Relaxed surfaces of C46W33 (P321)

Miller indices refer to the conventional cell with roughly a = 5.0 Å, c = 35.0 Å. A slab's termination, or an adsorbate's site, needn't be the most stable one. Unless it was free, the lattice is the bulk crystal's, which may come from another functional.

A (0001) slab (C46W33), relaxed in r2SCAN with the first 51 atoms held:
79
Lattice="5.0333 0 0 -2.5167 4.359 0 0 0 47.7182" pbc="T T F"
W 1.678 0.001 13.019
W 4.193 1.453 13.019
W 1.679 2.905 13.019
C 3.356 0 14.43
C 0.839 1.453 14.43
C -1.678 2.906 14.43
W -0.838 1.454 15.856
W 1.677 2.906 15.856
W -0.839 4.358 15.856
C 3.355 0 17.271
C 0.839 1.453 17.271
C -1.677 2.906 17.271
W 1.678 0 18.693
W -0.839 1.453 18.693
W 1.678 2.906 18.693
C 3.355 0 20.11
C 0.839 1.453 20.11
C -1.678 2.906 20.11
W 1.678 0 21.53
W -0.839 1.453 21.53
W 1.678 2.906 21.53
C 3.355 0 22.95
C 0.839 1.453 22.95
C -1.678 2.906 22.95
W 1.678 0 24.367
W -0.839 1.453 24.367
W 1.678 2.906 24.367
C 3.355 0 25.79
C 0.839 1.453 25.79
C -1.678 2.906 25.79
W 1.678 0.001 27.204
W 4.194 1.453 27.204
W 1.678 2.905 27.204
C 3.356 0 28.63
C 0.839 1.453 28.63
C -1.678 2.906 28.63
W -0.838 1.454 30.041
W 1.677 2.906 30.041
W -0.839 4.358 30.041
C 0.836 1.453 31.473
C -1.676 2.909 31.473
C 0.841 4.356 31.473
W -0.837 1.454 32.881
W 1.676 2.907 32.881
W -0.839 4.357 32.881
C 0.803 1.447 34.326
C -1.665 2.94 34.326
C 0.862 4.331 34.326
W 1.733 0.076 35.69
W 4.101 1.463 35.69
W 1.716 2.82 35.69
W 1.678 0 7.378
W -0.839 1.453 7.378
W 1.678 2.906 7.378
C 3.356 0 8.734
C 0.839 1.453 8.734
C -1.678 2.906 8.734
W 1.678 0 10.178
W -0.839 1.453 10.178
W 1.678 2.906 10.178
C 3.356 0 11.586
C 0.839 1.453 11.586
C -1.678 2.906 11.586
C 0 0 37.859
C -0.016 1.455 37.898
C 2.517 1.453 37.873
C -1.251 2.169 37.922
C 1.264 2.191 37.922
C -1.248 3.645 37.898
C 1.264 3.618 37.898
C -0.013 4.358 37.922
C 0 0 41.376
C 2.517 0 41.378
C 1.258 0.727 41.377
C 3.775 0.727 41.377
C -1.258 2.18 41.378
C 1.258 2.179 41.378
C 0 2.906 41.378
C 2.517 2.906 41.377
